Relaxed structures from a DFT study of O on C's site at the stacking fault (4,1) on (0001) in SiC (P63mc); 4H polytype

They can include metastable forms, forms that only their symmetry keeps from distorting, and reference structures, such as a clean host or a free molecule. Many lattices were held, and may come from another functional. Learned potentials proposed many of the starting structures, and made any amorphous part.

A periodic cell with the fault and a point defect at one site (107 C, 1 O and 108 Si atoms), relaxed in r2SCAN:
216
Lattice="9.2277 -5.3276 0 0 10.6552 0 0 0 22.6585" pbc="T T T"
Si 4.616 -2.648 0.001
Si 7.696 -2.647 0
Si 0.003 0.015 -0.001
Si 3.077 0.018 0
Si 6.15 0.015 -0.001
Si 9.222 0.019 0.016
Si 1.54 2.681 0.005
Si 4.613 2.681 0.005
Si 7.685 2.68 0
Si 3.077 5.344 0.012
Si 6.159 5.347 0.016
Si 1.537 8.008 0.001
C 4.616 -2.653 1.896
C 7.694 -2.653 1.895
C 0.002 0.011 1.894
C 3.076 0.009 1.895
C 6.151 0.01 1.894
C 9.224 0.014 1.906
C 1.539 2.674 1.899
C 4.614 2.674 1.899
C 7.687 2.675 1.895
C 3.076 5.34 1.903
C 6.156 5.341 1.905
C 1.537 8.002 1.895
Si 6.155 -3.54 2.522
Si 1.539 -0.878 2.519
Si 4.614 -0.878 2.519
Si 7.689 -0.878 2.521
Si 0.002 1.785 2.52
Si 3.076 1.785 2.52
Si 6.151 1.785 2.52
Si 9.226 1.788 2.522
Si 7.692 4.45 2.521
Si 1.537 4.45 2.522
Si 4.615 4.45 2.522
Si 3.076 7.114 2.521
C 6.152 -3.546 4.409
C 1.539 -0.883 4.407
C 4.614 -0.883 4.407
C 7.689 -0.884 4.409
C 0 1.78 4.407
C 3.076 1.78 4.408
C 6.152 1.78 4.407
C 1.538 4.444 4.409
C 4.614 4.445 4.409
C 7.691 4.444 4.408
C 0 7.11 4.409
C 3.076 7.109 4.408
Si 7.69 -4.436 5.038
Si 3.076 -1.772 5.038
Si 6.152 -1.772 5.039
Si 1.538 0.892 5.038
Si 4.614 0.892 5.038
Si 7.69 0.892 5.038
Si 0 3.556 5.037
Si 3.076 3.556 5.038
Si 6.152 3.555 5.037
Si 1.538 6.22 5.038
Si 4.614 6.22 5.038
Si 0.001 8.884 5.039
C 7.69 -4.441 6.931
C 6.152 -1.777 6.931
C 1.538 0.886 6.931
C 4.614 0.886 6.931
C 7.69 0.887 6.931
C 0.001 3.55 6.931
C 3.076 3.551 6.932
C 6.151 3.55 6.93
C 1.538 6.215 6.932
C 4.614 6.215 6.932
C 0 8.878 6.931
C 3.076 8.877 6.932
Si 4.614 -0.891 7.554
Si 7.691 -0.89 7.553
Si 0.001 1.774 7.554
Si 3.076 1.774 7.554
Si 6.151 1.774 7.553
Si 1.539 4.438 7.555
Si 4.613 4.438 7.555
Si 7.688 4.437 7.553
Si 0 7.102 7.555
Si 3.076 7.1 7.558
Si 6.152 7.102 7.555
Si 1.538 9.764 7.553
C 4.615 -0.897 9.441
C 7.693 -0.896 9.439
C 0.001 1.769 9.442
C 3.076 1.769 9.442
C 6.151 1.768 9.441
C 1.539 4.433 9.444
C 4.613 4.433 9.444
C 7.686 4.432 9.439
C -0.001 7.097 9.443
C 3.076 7.093 9.449
C 6.153 7.097 9.443
C 1.537 9.758 9.44
Si 7.692 -2.671 10.067
Si 3.076 -0.01 10.062
Si 6.155 -0.011 10.061
Si 1.539 2.657 10.067
Si 4.613 2.657 10.067
Si 7.687 2.656 10.067
Si 0.001 5.321 10.069
Si 3.076 5.316 10.077
Si 6.151 5.321 10.069
Si 9.224 5.317 10.06
Si 1.538 7.982 10.071
Si 4.614 7.982 10.071
C 3.075 -0.013 11.949
C 6.159 -0.018 11.945
C 9.219 5.309 11.944
C 7.693 -2.675 11.956
C 1.537 2.652 11.958
C 4.614 2.652 11.958
C 7.686 2.653 11.956
C 0.002 5.319 11.958
C 3.076 5.307 11.974
C 6.15 5.319 11.957
C 1.538 7.978 11.96
C 4.614 7.978 11.96
Si 6.154 -1.791 12.58
Si 1.525 0.868 12.555
Si 4.626 0.868 12.556
Si 7.69 0.876 12.58
Si 0.001 3.545 12.584
Si 3.076 3.526 12.598
Si 6.151 3.545 12.583
Si 9.224 3.537 12.58
Si 1.538 6.202 12.592
Si 4.613 6.202 12.592
Si 7.688 6.204 12.579
Si 3.076 8.867 12.584
C 1.512 0.857 14.433
C 4.638 0.859 14.435
C 6.157 -1.793 14.466
C 7.688 0.876 14.468
C 0.003 3.547 14.471
C 3.076 3.495 14.522
C 6.149 3.547 14.471
C 9.222 3.533 14.466
C 1.541 6.197 14.479
C 4.611 6.198 14.479
C 7.69 6.203 14.468
C 3.076 8.869 14.474
Si 3.074 1.674 14.981
Si 9.225 -3.556 15.083
Si 4.624 -0.912 15.103
Si 7.69 -0.898 15.104
Si 6.154 1.773 15.084
Si 9.225 1.762 15.106
Si 1.541 4.424 15.133
Si 4.612 4.425 15.132
Si 7.69 4.43 15.104
Si 3.076 7.091 15.11
Si 6.154 7.091 15.106
Si 1.527 9.741 15.101
O 3.067 1.118 16.627
C 6.174 -3.544 16.996
C 4.639 -0.91 17
C 7.695 -0.886 16.995
C 0.038 1.788 16.974
C 6.115 1.789 16.974
C 9.207 1.779 16.996
C 7.687 4.442 16.995
C 1.535 4.468 17.014
C 4.624 4.475 17.013
C 3.077 7.104 17
C 1.511 9.737 16.998
Si 7.705 -4.437 17.621
Si 6.169 -1.78 17.629
Si 1.533 0.862 17.596
Si 4.611 0.876 17.6
Si 7.674 0.889 17.621
Si 9.21 3.543 17.629
Si 0.02 3.571 17.629
Si 6.135 3.572 17.629
Si 1.531 6.225 17.634
Si 4.624 6.228 17.634
Si 3.077 8.872 17.621
Si 3.085 3.592 17.745
C 7.699 -4.419 19.513
C 3.077 -1.763 19.514
C 6.157 -1.754 19.521
C 1.564 0.914 19.482
C 4.589 0.914 19.485
C 7.682 0.908 19.513
C 0.009 3.575 19.522
C 6.145 3.575 19.522
C 9.224 3.573 19.521
C 1.53 6.246 19.526
C 4.624 6.247 19.526
C 3.077 3.641 19.621
Si 6.159 -3.528 20.147
Si 1.545 -0.871 20.134
Si 4.609 -0.87 20.135
Si 7.692 -0.868 20.144
Si 0.011 1.799 20.13
Si 3.077 1.833 20.134
Si 6.143 1.799 20.131
Si 9.221 1.799 20.146
Si 7.689 4.46 20.144
Si 3.077 7.12 20.147
Si 1.534 4.486 20.179
Si 4.62 4.486 20.179
C 6.158 -3.534 22.033
C 1.541 -0.87 22.023
C 4.612 -0.87 22.024
C 7.69 -0.87 22.031
C 0.009 1.79 22.021
C 3.076 1.792 22.029
C 6.145 1.79 22.021
C 9.223 1.793 22.033
C 7.69 4.458 22.031
C 3.077 7.119 22.033
C 1.526 4.464 22.057
C 4.627 4.464 22.058

A periodic cell with the fault and a point defect at one site (107 C, 1 O and 108 Si atoms), relaxed in r2SCAN:
216
Lattice="9.2277 -5.3276 0 0 10.6552 0 0 0 22.6585" pbc="T T T"
Si 4.613 -2.651 0.003
Si 7.682 -2.65 0.001
Si 6.16 0.025 0
Si 7.711 2.666 0.009
Si 0.01 5.32 0.003
Si 3.101 5.323 0
Si 6.165 5.346 0.009
Si 1.546 7.977 0.001
Si 4.752 2.746 0.099
C 7.709 -2.651 1.895
C 4.629 -2.648 1.894
C 0.012 0.007 1.889
C 3.088 0.032 1.862
C 6.169 0.018 1.895
C 1.572 2.658 1.863
C 7.72 2.671 1.9
C 0.021 5.333 1.894
C 3.1 5.333 1.895
C 6.173 5.35 1.9
C 1.558 8.001 1.895
C 4.678 2.701 1.971
Si 6.17 -3.536 2.523
Si 1.549 -0.875 2.512
Si 4.631 -0.87 2.508
Si 7.706 -0.876 2.519
Si 0.017 1.779 2.512
Si 3.119 1.801 2.511
Si 6.192 1.793 2.548
Si 1.562 4.446 2.508
Si 7.703 4.447 2.522
Si 4.649 4.466 2.548
Si 0.023 7.111 2.523
Si 3.094 7.112 2.519
C 6.165 -3.539 4.41
C 1.552 -0.877 4.4
C 4.623 -0.875 4.398
C 7.704 -0.879 4.407
C 0.016 1.783 4.4
C 3.09 1.784 4.405
C 6.176 1.778 4.428
C 1.554 4.441 4.398
C 7.703 4.448 4.409
C 4.628 4.459 4.428
C 0.017 7.109 4.41
C 3.091 7.112 4.407
Si 7.703 -4.431 5.037
Si 3.088 -1.767 5.033
Si 6.163 -1.764 5.036
Si 1.553 0.897 5.036
Si 4.628 0.897 5.04
Si 7.708 0.892 5.048
Si 0.014 3.558 5.034
Si 3.091 3.559 5.04
Si 6.166 3.56 5.045
Si 1.554 6.22 5.036
Si 4.627 6.229 5.048
Si 0.014 8.887 5.037
C 7.698 -4.433 6.931
C 3.084 -1.77 6.928
C 6.16 -1.768 6.93
C 1.546 0.893 6.93
C 4.622 0.893 6.933
C 7.702 0.892 6.939
C 0.009 3.556 6.929
C 3.084 3.556 6.933
C 6.162 3.558 6.937
C 1.549 6.219 6.93
C 4.623 6.225 6.939
C 0.01 8.884 6.931
Si 6.16 -3.544 7.557
Si 1.546 -0.883 7.554
Si 4.621 -0.883 7.555
Si 7.699 -0.884 7.556
Si 0.008 1.78 7.554
Si 3.083 1.78 7.556
Si 6.16 1.78 7.557
Si 1.546 4.443 7.555
Si 4.622 4.445 7.557
Si 7.699 4.445 7.556
Si 0.01 7.108 7.557
Si 3.084 7.109 7.556
C 6.157 -3.549 9.445
C 1.542 -0.886 9.443
C 4.617 -0.886 9.444
C 7.694 -0.887 9.444
C 0.004 1.779 9.443
C 3.079 1.778 9.444
C 6.155 1.778 9.445
C 1.541 4.442 9.444
C 4.617 4.442 9.445
C 7.694 4.442 9.444
C 0.005 7.107 9.445
C 3.079 7.106 9.444
Si 4.617 -2.662 10.069
Si 7.693 -2.662 10.07
Si 0.003 0.002 10.069
Si 3.079 0.002 10.069
Si 6.154 0.001 10.069
Si 1.541 2.666 10.069
Si 4.616 2.666 10.07
Si 7.692 2.666 10.069
Si 0.003 5.33 10.069
Si 3.078 5.33 10.069
Si 6.154 5.329 10.069
Si 1.541 7.994 10.07
C 7.688 -2.664 11.959
C 3.074 -0.001 11.958
C 6.15 -0.001 11.958
C 9.225 0 11.958
C 1.536 2.663 11.958
C 4.612 2.663 11.959
C 7.687 2.663 11.958
C 3.074 5.327 11.958
C 6.149 5.326 11.958
C 9.226 5.327 11.957
C 1.536 7.991 11.959
C 4.613 7.99 11.958
Si 6.149 -1.777 12.583
Si 9.225 -1.776 12.582
Si 1.535 0.887 12.582
Si 4.611 0.886 12.583
Si 7.686 0.887 12.583
Si 6.148 3.55 12.584
Si 3.073 3.551 12.583
Si 9.224 3.55 12.581
Si 1.535 6.214 12.583
Si 4.611 6.213 12.583
Si 7.686 6.214 12.581
Si 3.074 8.878 12.582
C 6.144 -1.779 14.472
C 9.221 -1.778 14.47
C 1.53 0.883 14.47
C 4.607 0.884 14.472
C 7.681 0.885 14.472
C 3.069 3.548 14.472
C 6.144 3.547 14.474
C 9.219 3.546 14.468
C 1.531 6.211 14.472
C 4.606 6.21 14.472
C 7.68 6.211 14.468
C 3.071 8.875 14.47
Si 9.215 -3.555 15.094
Si 4.606 -0.891 15.103
Si 7.682 -0.891 15.102
Si 3.068 1.771 15.098
Si 6.143 1.771 15.105
Si 9.219 1.77 15.101
Si 1.531 4.435 15.103
Si 4.605 4.434 15.105
Si 7.681 4.435 15.101
Si 3.069 7.099 15.102
Si 6.142 7.099 15.101
Si 1.529 9.758 15.094
C 9.207 -3.556 16.982
C 4.602 -0.891 17
C 7.678 -0.893 16.995
C 3.058 1.766 16.994
C 6.137 1.769 17.002
C 9.215 1.766 16.993
C 1.529 4.431 17
C 4.6 4.43 17.002
C 7.676 4.432 16.994
C 3.065 7.096 16.995
C 6.137 7.098 16.993
C 1.524 9.751 16.982
Si 6.141 -1.782 17.624
Si 9.214 -1.783 17.623
Si 1.507 0.87 17.593
Si 4.597 0.884 17.629
Si 7.678 0.881 17.629
Si 3.064 3.539 17.63
Si 6.14 3.545 17.632
Si 9.213 3.54 17.62
Si 1.527 6.209 17.625
Si 4.602 6.208 17.629
Si 7.673 6.209 17.62
Si 3.063 8.871 17.623
C 6.14 -1.778 19.517
C 9.215 -1.783 19.516
C 1.49 0.86 19.47
C 4.582 0.889 19.545
C 7.675 0.882 19.52
C 3.061 3.524 19.545
C 6.138 3.544 19.524
C 9.21 3.536 19.512
C 1.53 6.206 19.517
C 4.601 6.205 19.52
C 7.667 6.208 19.512
C 3.063 8.872 19.516
Si 9.199 -3.563 20.132
Si 4.604 -0.895 20.139
Si 7.678 -0.889 20.146
Si 3.008 1.736 20.055
Si 9.218 1.765 20.146
Si 1.527 4.435 20.14
Si 7.679 4.433 20.145
Si 3.069 7.094 20.146
Si 6.138 7.101 20.146
Si 1.514 9.748 20.132
Si 6.142 1.775 20.164
Si 4.608 4.432 20.165
O 2.63 1.516 21.793
C 9.201 -3.552 22.022
C 6.154 -3.525 22.03
C 4.603 -0.856 22.021
C 7.694 -0.881 22.03
C 6.205 1.785 22.036
C 1.561 4.414 22.021
C 7.694 4.442 22.028
C 4.649 4.483 22.036
C 0.024 7.091 22.03
C 3.084 7.103 22.031
C 1.523 9.743 22.022
Si 3.05 -0.045 22.647
Si 1.489 2.664 22.647
Si 9.221 5.323 22.652

A periodic cell with the fault and a point defect at one site (107 C, 1 O and 108 Si atoms), relaxed in r2SCAN:
216
Lattice="9.2277 -5.3276 0 0 10.6552 0 0 0 22.6585" pbc="T T T"
Si 7.702 -2.694 0.036
Si 6.145 -0.027 0.007
Si 9.226 -0.011 0.01
Si 1.545 2.656 0.024
Si 4.61 2.651 0.002
Si 3.067 5.325 0.007
Si 1.532 7.989 0.024
Si 4.61 7.982 0.007
O 9.025 4.756 1.526
C 4.635 -2.664 1.897
C 7.763 -2.717 1.926
C 3.082 0.027 1.879
C 6.155 -0.038 1.899
C 7.65 2.588 1.885
C 1.609 2.746 1.9
C 4.632 2.668 1.895
C 0.013 5.335 1.901
C 6.166 5.323 1.87
C 3.091 5.37 1.898
C 1.532 8.064 1.919
Si 6.188 -3.554 2.523
Si 4.608 -0.895 2.518
Si 7.72 -0.916 2.531
Si 1.484 -0.713 2.547
Si 6.138 1.73 2.522
Si 3.094 1.8 2.518
Si 7.608 4.333 2.463
Si 1.561 4.481 2.529
Si 4.613 4.45 2.514
Si 0.01 7.114 2.52
Si 3.075 7.148 2.524
Si 0.182 1.786 2.647
C 7.728 4.466 4.341
C 6.164 -3.542 4.406
C 1.531 -0.859 4.428
C 4.615 -0.874 4.407
C 7.698 -0.871 4.416
C 3.08 1.791 4.41
C 6.155 1.785 4.407
C 1.55 4.469 4.419
C 4.624 4.457 4.4
C 0.005 7.118 4.409
C 3.084 7.127 4.411
C 0.018 1.845 4.507
Si 7.713 -4.41 5.033
Si 3.075 -1.756 5.037
Si 6.159 -1.761 5.038
Si 4.616 0.902 5.043
Si 7.695 0.902 5.039
Si 3.083 3.569 5.041
Si 6.165 3.569 5.015
Si 1.549 6.239 5.044
Si 4.622 6.235 5.036
Si 0.013 8.893 5.036
Si 1.541 0.914 5.069
Si 0.009 3.597 5.077
C 7.698 -4.428 6.929
C 3.082 -1.757 6.934
C 6.16 -1.761 6.933
C 4.621 0.904 6.935
C 7.695 0.906 6.933
C 3.084 3.569 6.936
C 6.166 3.572 6.914
C 1.546 6.237 6.937
C 4.62 6.232 6.929
C 0.004 8.898 6.929
C 1.552 0.907 6.955
C 0.009 3.588 6.963
Si 6.159 -3.538 7.554
Si 1.545 -0.871 7.56
Si 4.621 -0.873 7.558
Si 7.694 -0.867 7.567
Si 0.008 1.798 7.559
Si 3.086 1.793 7.566
Si 6.159 1.794 7.551
Si 1.548 4.463 7.569
Si 4.623 4.457 7.55
Si 7.698 4.457 7.556
Si 0.005 7.121 7.557
Si 3.084 7.122 7.557
C 6.157 -3.54 9.443
C 1.541 -0.878 9.448
C 4.618 -0.876 9.446
C 0.003 1.789 9.448
C 6.156 1.791 9.441
C 4.621 4.451 9.441
C 7.694 4.451 9.444
C 0.004 7.116 9.445
C 3.082 7.116 9.445
C 7.69 -0.874 9.452
C 3.082 1.789 9.451
C 1.547 4.454 9.453
Si 4.619 -2.653 10.07
Si 7.693 -2.652 10.072
Si 0.003 0.011 10.071
Si 3.079 0.01 10.072
Si 6.154 0.013 10.072
Si 1.542 2.675 10.073
Si 4.619 2.676 10.072
Si 7.694 2.675 10.07
Si 0.004 5.339 10.073
Si 3.084 5.339 10.072
Si 6.157 5.339 10.069
Si 1.542 8.001 10.072
C 4.616 -2.657 11.959
C 7.69 -2.657 11.961
C 0.001 0.005 11.96
C 3.077 0.005 11.96
C 6.152 0.008 11.96
C 1.539 2.67 11.961
C 4.616 2.671 11.96
C 7.691 2.67 11.959
C 0.002 5.334 11.961
C 3.08 5.334 11.96
C 6.154 5.334 11.959
C 1.54 7.996 11.96
Si 7.691 -4.434 12.584
Si 3.077 -1.771 12.584
Si 6.153 -1.77 12.584
Si 1.538 0.893 12.584
Si 4.614 0.894 12.584
Si 7.691 0.893 12.584
Si 0.001 3.557 12.585
Si 3.077 3.557 12.584
Si 6.153 3.557 12.584
Si 1.54 6.22 12.585
Si 4.616 6.221 12.584
Si 0.001 8.884 12.584
C 7.688 -4.44 14.472
C 6.151 -1.775 14.473
C 9.226 -1.776 14.473
C 1.536 0.888 14.472
C 4.611 0.888 14.471
C 7.689 0.887 14.472
C 3.073 3.552 14.472
C 6.15 3.551 14.472
C 9.226 3.551 14.472
C 1.537 6.214 14.473
C 4.613 6.216 14.471
C 3.074 8.878 14.472
Si 9.226 -3.553 15.101
Si 4.612 -0.889 15.101
Si 7.688 -0.89 15.104
Si 3.073 1.775 15.101
Si 6.15 1.773 15.099
Si 9.226 1.773 15.101
Si 1.535 4.438 15.103
Si 4.611 4.44 15.099
Si 7.687 4.439 15.1
Si 3.074 7.102 15.102
Si 6.15 7.103 15.102
Si 1.536 9.766 15.1
C 9.223 -3.558 16.995
C 4.61 -0.895 16.993
C 7.687 -0.896 16.999
C 3.071 1.77 16.993
C 6.148 1.765 16.991
C 9.223 1.767 16.994
C 1.531 4.432 16.998
C 4.606 4.435 16.991
C 7.683 4.433 16.993
C 3.071 7.096 16.995
C 6.147 7.098 16.996
C 1.534 9.761 16.993
Si 6.148 -1.782 17.626
Si 9.223 -1.787 17.631
Si 1.533 0.881 17.622
Si 4.608 0.879 17.621
Si 7.686 0.879 17.626
Si 3.07 3.545 17.622
Si 6.14 3.54 17.611
Si 9.223 3.542 17.617
Si 1.533 6.208 17.626
Si 4.609 6.209 17.625
Si 7.685 6.21 17.621
Si 3.072 8.871 17.621
C 6.147 -1.785 19.52
C 9.222 -1.796 19.532
C 1.533 0.876 19.516
C 4.603 0.873 19.512
C 7.685 0.873 19.522
C 3.065 3.542 19.514
C 6.129 3.53 19.497
C 9.219 3.539 19.508
C 1.532 6.204 19.519
C 4.608 6.206 19.52
C 7.682 6.203 19.516
C 3.071 8.866 19.513
Si 4.606 -0.9 20.141
Si 3.07 1.768 20.139
Si 6.14 1.756 20.135
Si 9.223 1.765 20.144
Si 1.531 4.428 20.147
Si 4.601 4.427 20.136
Si 7.66 4.415 20.1
Si 3.068 7.093 20.146
Si 6.147 7.096 20.145
Si 1.535 9.753 20.125
Si 9.224 -3.576 20.153
Si 7.685 -0.904 20.154
C 4.603 -0.902 22.026
C 7.691 -0.914 22.044
C 6.136 1.746 22.02
C 3.071 1.77 22.024
C 9.224 1.767 22.032
C 1.53 4.426 22.031
C 4.598 4.427 22.024
C 7.636 4.398 21.967
C 3.067 7.097 22.034
C 6.152 7.096 22.033
C 1.534 9.754 22.014
C 0.001 1.721 22.073
Si 9.178 5.231 22.536
Si 7.667 2.626 22.645
Si 6.133 5.317 22.634
Si 3.071 0 22.654

A periodic cell with the fault and a point defect at one site (107 C, 1 O and 108 Si atoms), relaxed in r2SCAN:
216
Lattice="9.2277 -5.3276 0 0 10.6552 0 0 0 22.6585" pbc="T T T"
Si 4.614 -2.664 -0.002
Si 7.69 -2.664 -0.002
Si 0 0 -0.002
Si 3.076 0 -0.002
Si 1.538 2.664 -0.002
Si 4.614 2.664 -0.002
Si 7.69 2.664 -0.002
Si 0 5.327 -0.002
Si 6.151 5.328 -0.002
Si 1.538 7.991 -0.002
C 4.613 -2.663 1.889
C 7.689 -2.664 1.89
C 0 0 1.89
C 3.076 0 1.89
C 6.152 0 1.889
C 1.538 2.663 1.889
C 4.615 2.664 1.889
C 7.69 2.663 1.89
C 0 5.326 1.889
C 3.076 5.327 1.888
C 6.151 5.328 1.889
C 1.538 7.991 1.89
Si 6.15 -3.551 2.512
Si 1.538 -0.888 2.513
Si 4.614 -0.888 2.513
Si 7.689 -0.888 2.513
Si 0 1.776 2.513
Si 3.077 1.776 2.512
Si 6.152 1.775 2.513
Si 1.539 4.439 2.513
Si 4.613 4.44 2.513
Si 7.689 4.439 2.513
Si 0 7.102 2.512
Si 3.075 7.102 2.513
C 6.15 -3.551 4.397
C 1.539 -0.889 4.399
C 4.615 -0.888 4.399
C 7.688 -0.888 4.399
C 0 1.777 4.399
C 3.077 1.777 4.397
C 6.152 1.774 4.399
C 1.539 4.44 4.398
C 4.612 4.44 4.399
C 7.688 4.439 4.399
C 0 7.101 4.397
C 3.075 7.102 4.399
Si 7.687 -4.439 5.026
Si 3.079 -1.779 5.028
Si 6.151 -1.777 5.032
Si 1.54 0.889 5.026
Si 4.614 0.887 5.032
Si 7.69 0.887 5.032
Si 6.148 3.549 5.028
Si 0 3.556 5.028
Si 3.076 3.551 5.032
Si 1.538 6.215 5.032
Si 4.614 6.215 5.032
Si 0 8.876 5.026
C 7.684 -4.437 6.916
C 3.082 -1.78 6.917
C 6.152 -1.776 6.926
C 1.543 0.891 6.916
C 4.613 0.888 6.926
C 7.689 0.888 6.926
C 6.146 3.548 6.915
C -0.001 3.559 6.917
C 3.075 3.551 6.926
C 1.538 6.216 6.926
C 4.614 6.215 6.926
C 0 8.872 6.916
Si 6.151 -3.552 7.549
Si 1.537 -0.888 7.528
Si 4.614 -0.888 7.549
Si 7.688 -0.888 7.549
Si 0 1.775 7.528
Si 3.076 1.776 7.549
Si 6.152 1.775 7.549
Si 1.538 4.44 7.549
Si 4.613 4.44 7.549
Si 7.69 4.44 7.527
Si 0 7.102 7.549
Si 3.076 7.102 7.549
C 6.155 -3.554 9.443
C 1.561 -0.902 9.417
C 4.614 -0.888 9.44
C 7.688 -0.888 9.44
C 0 1.803 9.417
C 3.072 1.774 9.442
C 6.151 1.775 9.44
C 1.538 4.44 9.44
C 4.613 4.44 9.44
C 7.664 4.425 9.417
C 0 7.107 9.442
C 3.076 7.102 9.439
Si 9.225 5.326 9.747
Si 4.609 -2.662 10.065
Si 7.694 -2.66 10.064
Si 3.077 -0.006 10.064
Si 6.152 0 10.062
Si 1.534 2.667 10.064
Si 4.617 2.666 10.064
Si 7.684 2.665 10.064
Si -0.001 5.323 10.065
Si 3.076 5.327 10.062
Si 6.15 5.322 10.063
Si 1.544 7.992 10.064
C 4.614 -2.664 11.953
C 7.704 -2.681 11.954
C 3.05 -0.003 11.955
C 6.152 0 11.956
C 1.523 2.643 11.955
C 4.613 2.664 11.953
C 7.698 2.688 11.954
C 0 5.328 11.953
C 3.076 5.328 11.956
C 6.177 5.324 11.954
C 1.53 8.013 11.954
O 0.004 0.002 12.225
Si 7.627 -4.401 12.638
Si 3.079 -1.778 12.576
Si 6.153 -1.785 12.585
Si 1.598 0.922 12.64
Si 4.604 0.892 12.584
Si 7.698 0.895 12.584
Si 3.074 3.542 12.584
Si 0 3.555 12.575
Si 6.149 3.55 12.577
Si 1.53 6.221 12.585
Si 4.624 6.22 12.584
Si 0.002 8.806 12.638
C 7.692 -4.44 14.489
C 3.075 -1.775 14.468
C 6.154 -1.775 14.47
C 1.537 0.888 14.49
C 4.613 0.887 14.47
C 7.689 0.89 14.47
C 0 3.551 14.468
C 3.075 3.552 14.47
C 6.154 3.553 14.468
C 1.539 6.217 14.47
C 4.615 6.214 14.47
C 0 8.882 14.489
Si 6.146 -3.548 15.103
Si 1.54 -0.888 15.116
Si 4.615 -0.887 15.101
Si 7.689 -0.886 15.101
Si 0.001 1.779 15.116
Si 3.082 1.78 15.104
Si 6.152 1.775 15.101
Si 1.54 4.441 15.1
Si 4.612 4.44 15.101
Si 7.689 4.44 15.115
Si 0.001 7.098 15.103
Si 3.076 7.102 15.101
C 6.151 -3.55 16.995
C 1.54 -0.888 17
C 4.614 -0.888 16.993
C 7.69 -0.888 16.993
C 0.001 1.778 17
C 3.078 1.777 16.996
C 6.152 1.776 16.993
C 1.538 4.44 16.993
C 4.614 4.44 16.993
C 7.689 4.44 17
C 0 7.102 16.995
C 3.076 7.104 16.993
Si 7.689 -4.438 17.627
Si 3.079 -1.777 17.626
Si 6.152 -1.775 17.624
Si 1.54 0.889 17.627
Si 4.615 0.888 17.624
Si 7.69 0.888 17.624
Si 0.001 3.555 17.626
Si 3.077 3.553 17.624
Si 6.15 3.551 17.626
Si 1.539 6.215 17.624
Si 4.614 6.216 17.624
Si 0 8.878 17.627
C 7.69 -4.439 19.517
C 3.077 -1.776 19.517
C 6.152 -1.775 19.515
C 1.539 0.889 19.517
C 4.614 0.888 19.516
C 7.69 0.888 19.515
C 0 3.553 19.517
C 3.076 3.553 19.515
C 6.151 3.552 19.517
C 1.539 6.216 19.515
C 4.614 6.216 19.515
C 0 8.879 19.517
Si 6.151 -3.551 20.14
Si 1.539 -0.888 20.141
Si 4.615 -0.888 20.141
Si 7.69 -0.887 20.141
Si 0 1.777 20.141
Si 3.077 1.777 20.14
Si 6.152 1.776 20.141
Si 1.539 4.44 20.14
Si 4.614 4.44 20.14
Si 7.69 4.44 20.141
Si 0 7.103 20.14
Si 3.076 7.103 20.14
C 6.152 -3.551 22.025
C 1.538 -0.888 22.026
C 4.614 -0.888 22.026
C 7.69 -0.888 22.025
C 0 1.776 22.026
C 3.076 1.776 22.025
C 6.152 1.776 22.025
C 1.538 4.44 22.025
C 4.614 4.44 22.025
C 7.69 4.44 22.026
C 0 7.103 22.025
C 3.076 7.104 22.025
Si 6.152 0 22.656
Si 3.076 5.328 22.656
